Relaxed structures: P3m1 CuScS2(11-20) on Fm-3m MgO(100)

2 cells of CuScS2(11-20) on 9 of MgO(100), with [1-10-1] along [011]; the film is strained by +4.9% and −2.7% in the plane and −0.5% along its normal. The learned potential PET-MAD placed the film on the substrate, for up to three pairs of terminations. DFT then relaxed up to 6 Å on each side of the interface, with the rest of the substrate held and the rest of the film rigid, and the same atoms of each slab alone.

The interface (24 Cu, 81 Mg, 81 O, 48 S and 24 Sc atoms), relaxed in r2SCAN+rVV10:
258
Lattice="8.8772 0 0 0 8.8772 0 0 0 53.76" pbc="T T F"
Mg 2.956 0 6.899
Mg 5.915 0 6.899
Mg 8.875 0 6.899
O 1.477 1.479 6.883
O 4.436 1.479 6.883
O 7.396 1.479 6.883
Mg 2.956 2.959 6.899
Mg 5.915 2.959 6.899
Mg 8.875 2.959 6.899
O 1.477 4.438 6.883
O 4.436 4.438 6.883
O 7.396 4.438 6.883
Mg 2.956 5.918 6.899
Mg 5.915 5.918 6.899
Mg 8.875 5.918 6.899
O 1.477 7.397 6.883
O 4.436 7.397 6.883
O 7.396 7.397 6.883
O 2.956 -0.001 9.006
O 5.915 -0.001 9.006
O 8.874 -0.001 9.006
Mg 1.477 1.479 8.987
Mg 4.436 1.479 8.987
Mg 7.395 1.479 8.987
O 2.956 2.958 9.006
O 5.915 2.958 9.006
O 8.874 2.958 9.006
Mg 1.477 4.439 8.987
Mg 4.436 4.439 8.987
Mg 7.395 4.439 8.987
O 2.956 5.918 9.006
O 5.915 5.918 9.006
O 8.874 5.918 9.006
Mg 1.477 7.397 8.987
Mg 4.436 7.397 8.987
Mg 7.395 7.397 8.987
Mg 2.957 0 11.082
Mg 5.916 0 11.082
Mg 8.875 0 11.082
O 1.478 1.479 11.099
O 4.437 1.479 11.099
O 7.396 1.479 11.099
Mg 2.957 2.959 11.082
Mg 5.916 2.959 11.082
Mg 8.875 2.959 11.082
O 1.478 4.438 11.099
O 4.437 4.438 11.099
O 7.396 4.438 11.099
Mg 2.957 5.918 11.082
Mg 5.916 5.918 11.082
Mg 8.875 5.918 11.082
O 1.478 7.397 11.099
O 4.437 7.397 11.099
O 7.396 7.397 11.099
O 0 0 13.182
O 2.959 0 13.182
O 5.918 0 13.182
Mg 1.48 1.48 13.182
Mg 4.439 1.48 13.182
Mg 7.398 1.48 13.182
O 0 2.959 13.182
O 2.959 2.959 13.182
O 5.918 2.959 13.182
Mg 1.48 4.439 13.182
Mg 4.439 4.439 13.182
Mg 7.398 4.439 13.182
O 0 5.918 13.182
O 2.959 5.918 13.182
O 5.918 5.918 13.182
Mg 1.48 7.398 13.182
Mg 4.439 7.398 13.182
Mg 7.398 7.398 13.182
Mg 0 0 15.274
Mg 2.959 0 15.274
Mg 5.918 0 15.274
O 1.48 1.48 15.274
O 4.439 1.48 15.274
O 7.398 1.48 15.274
Mg 0 2.959 15.274
Mg 2.959 2.959 15.274
Mg 5.918 2.959 15.274
O 1.48 4.439 15.274
O 4.439 4.439 15.274
O 7.398 4.439 15.274
Mg 0 5.918 15.274
Mg 2.959 5.918 15.274
Mg 5.918 5.918 15.274
O 1.48 7.398 15.274
O 4.439 7.398 15.274
O 7.398 7.398 15.274
O 0 0 17.366
O 2.959 0 17.366
O 5.918 0 17.366
Mg 1.48 1.48 17.366
Mg 4.439 1.48 17.366
Mg 7.398 1.48 17.366
O 0 2.959 17.366
O 2.959 2.959 17.366
O 5.918 2.959 17.366
Mg 1.48 4.439 17.366
Mg 4.439 4.439 17.366
Mg 7.398 4.439 17.366
O 0 5.918 17.366
O 2.959 5.918 17.366
O 5.918 5.918 17.366
Mg 1.48 7.398 17.366
Mg 4.439 7.398 17.366
Mg 7.398 7.398 17.366
O 1.481 1.48 19.447
O 4.427 1.48 19.465
O 7.408 1.479 19.464
Mg 0.001 2.968 19.461
Mg 2.96 2.97 19.461
Mg 5.916 2.961 19.466
O 1.48 4.437 19.476
O 4.428 4.438 19.466
O 7.407 4.437 19.465
Mg 0.01 5.92 19.48
Mg 2.951 5.92 19.481
Mg 5.917 5.92 19.464
O 1.481 7.402 19.477
O 4.428 7.401 19.468
O 7.406 7.4 19.466
Mg 0.001 8.867 19.46
Mg 2.96 8.868 19.462
Mg 5.917 8.876 19.468
Mg 1.483 1.48 21.463
O 5.912 2.968 21.528
O 5.916 5.92 21.521
O 5.918 8.869 21.536
O 0.034 0.02 21.595
O 2.926 0.027 21.612
Mg 4.434 1.479 21.565
Mg 7.398 1.481 21.556
O 0.036 2.932 21.595
O 2.928 2.943 21.601
Mg 1.475 4.449 21.624
Mg 4.429 4.441 21.569
Mg 7.412 4.434 21.56
O 0.004 5.923 21.587
O 2.959 5.92 21.595
Mg 1.485 7.394 21.632
Mg 4.424 7.408 21.575
Mg 7.409 7.397 21.568
Mg 5.929 5.918 23.524
Mg 5.916 0.018 23.641
O 4.439 1.506 23.592
O 7.397 1.466 23.578
Mg 5.926 2.945 23.624
O 7.359 4.428 23.617
Mg 3.017 3.005 23.714
Mg 8.806 2.996 23.742
O 1.485 4.405 23.714
O 4.475 4.448 23.701
O 1.473 7.443 23.739
O 4.482 7.397 23.658
O 7.37 7.395 23.678
Mg 8.812 8.84 23.694
Mg 2.966 5.927 23.785
Mg 8.859 5.901 23.802
Mg 3.046 8.85 23.806
O 1.442 1.496 24.355
Sc 1.421 1.435 26.419
S 3.859 0.928 26.481
S 7.777 1.84 26.492
S 8.251 5.509 26.472
S 3.36 6.23 26.478
Sc 5.821 5.882 26.824
Cu 5.648 2.07 27.106
Cu 1.228 6.54 27.119
S 1.72 3.175 28.248
Sc 8.132 3.679 28.225
Cu 7.706 0.437 28.3
Cu 3.261 4.835 28.268
Sc 3.593 8.105 28.273
S 1.022 8.47 28.28
S 5.471 3.989 28.359
S 6.126 7.664 28.412
Cu 1.078 7.027 30.148
S 3.913 0.96 30.184
Sc 1.444 1.458 30.181
S 7.73 1.814 30.196
Cu 5.528 2.556 30.205
S 8.361 5.397 30.186
S 3.27 6.231 30.198
Sc 5.88 5.874 30.258
Cu 7.751 0.379 32.026
S 1.707 3.188 32.023
Sc 8.108 3.674 32.025
S 5.499 4.016 32.026
Cu 3.312 4.818 32.026
S 6.146 7.627 32.023
Sc 3.669 8.113 32.025
S 1.06 8.455 32.026
S 3.926 0.969 33.875
Sc 1.45 1.455 33.878
S 7.718 1.797 33.879
Cu 5.531 2.598 33.879
S 8.365 5.407 33.875
Sc 5.888 5.894 33.878
S 3.279 6.236 33.879
Cu 1.093 7.037 33.879
Cu 7.751 0.379 35.732
S 1.707 3.188 35.728
Sc 8.108 3.674 35.73
S 5.499 4.016 35.732
Cu 3.312 4.818 35.732
S 6.146 7.627 35.728
Sc 3.669 8.113 35.73
S 1.06 8.455 35.732
S 3.926 0.969 37.581
Sc 1.45 1.455 37.583
S 7.718 1.797 37.585
Cu 5.531 2.598 37.585
S 8.365 5.407 37.581
Sc 5.888 5.894 37.583
S 3.279 6.236 37.585
Cu 1.093 7.037 37.585
Cu 7.751 0.379 39.437
S 1.707 3.188 39.434
Sc 8.108 3.674 39.436
S 5.499 4.016 39.437
Cu 3.312 4.818 39.437
S 6.146 7.627 39.434
Sc 3.669 8.113 39.436
S 1.06 8.455 39.437
S 3.926 0.969 41.286
Sc 1.45 1.455 41.289
S 7.718 1.797 41.29
Cu 5.531 2.598 41.29
S 8.365 5.407 41.286
Sc 5.888 5.894 41.289
S 3.279 6.236 41.29
Cu 1.093 7.037 41.29
Cu 7.742 0.336 43.125
S 1.694 3.171 43.135
Sc 8.101 3.677 43.077
S 5.505 4.028 43.124
Cu 3.303 4.775 43.125
S 6.133 7.61 43.135
Sc 3.663 8.115 43.077
S 1.067 8.466 43.124
S 3.936 1.031 44.918
S 8.374 5.47 44.918
S 7.698 1.759 44.999
S 3.259 6.198 44.999
Sc 1.441 1.489 45.144
Cu 5.52 2.688 45.069
Sc 5.879 5.928 45.144
Cu 1.081 7.126 45.069
Cu 3.455 4.255 46.268
Cu 7.893 8.694 46.268
Sc 8.081 3.684 46.538
Sc 3.642 8.123 46.538
S 1.575 3.252 46.928
S 5.635 4.054 46.904
S 6.014 7.691 46.928
S 1.196 8.493 46.904

The strained slab of P3m1 CuScS2(11-20) alone (24 Cu, 48 S and 24 Sc atoms), relaxed in r2SCAN+rVV10:
96
Lattice="8.8772 0 0 0 8.8772 0 0 0 33.6" pbc="T T F"
S 3.809 1.075 6.55
S 7.86 1.863 6.55
S 8.248 5.513 6.55
S 3.422 6.302 6.55
Sc 1.422 1.474 6.919
Sc 5.861 5.913 6.919
Cu 5.707 2.065 7.182
Cu 1.269 6.504 7.182
Sc 8.107 3.737 8.329
Sc 3.668 8.176 8.329
Cu 7.748 0.484 8.371
Cu 3.309 4.922 8.371
S 1.728 3.264 8.529
S 5.491 4.002 8.466
S 6.167 7.702 8.529
S 1.052 8.441 8.466
S 3.927 0.979 10.321
S 7.737 1.83 10.325
Cu 5.536 2.584 10.34
S 8.365 5.418 10.321
S 3.299 6.269 10.325
Cu 1.097 7.023 10.339
Sc 1.449 1.466 10.386
Sc 5.887 5.905 10.386
Cu 7.762 0.404 12.169
S 1.718 3.213 12.165
Sc 8.119 3.699 12.168
S 5.51 4.041 12.169
Cu 3.323 4.842 12.169
S 6.157 7.651 12.165
Sc 3.68 8.138 12.168
S 1.071 8.48 12.169
S 3.937 0.993 14.018
Sc 1.461 1.48 14.02
S 7.729 1.822 14.022
Cu 5.542 2.623 14.022
S 8.376 5.432 14.018
Sc 5.899 5.918 14.02
S 3.291 6.261 14.022
Cu 1.104 7.062 14.022
Cu 7.762 0.404 15.874
S 1.718 3.213 15.871
Sc 8.119 3.699 15.873
S 5.51 4.041 15.875
Cu 3.323 4.842 15.874
S 6.157 7.651 15.871
Sc 3.68 8.138 15.873
S 1.071 8.48 15.875
S 3.937 0.993 17.724
Sc 1.461 1.48 17.726
S 7.729 1.822 17.727
Cu 5.542 2.623 17.727
S 8.376 5.432 17.724
Sc 5.899 5.918 17.726
S 3.291 6.261 17.727
Cu 1.104 7.062 17.727
Cu 7.762 0.404 19.58
S 1.718 3.213 19.576
Sc 8.119 3.699 19.578
S 5.51 4.041 19.58
Cu 3.323 4.842 19.58
S 6.157 7.651 19.576
Sc 3.68 8.138 19.578
S 1.071 8.48 19.58
S 3.937 0.993 21.429
Sc 1.461 1.48 21.431
S 7.729 1.822 21.433
Cu 5.542 2.623 21.433
S 8.376 5.432 21.429
Sc 5.899 5.918 21.431
S 3.291 6.261 21.433
Cu 1.104 7.062 21.433
Sc 8.112 3.701 23.219
Sc 3.674 8.14 23.219
Cu 7.753 0.361 23.268
S 1.705 3.196 23.278
S 5.516 4.052 23.266
Cu 3.314 4.799 23.268
S 6.144 7.635 23.278
S 1.078 8.491 23.266
S 3.947 1.056 25.061
S 7.709 1.784 25.142
S 8.385 5.495 25.061
S 3.27 6.223 25.142
Cu 5.531 2.712 25.212
Cu 1.092 7.151 25.212
Sc 1.452 1.514 25.286
Sc 5.89 5.952 25.286
Cu 3.466 4.28 26.411
Cu 7.904 8.718 26.411
Sc 8.092 3.709 26.68
Sc 3.653 8.148 26.68
S 5.646 4.079 27.047
S 1.207 8.518 27.047
S 1.586 3.277 27.071
S 6.025 7.716 27.071
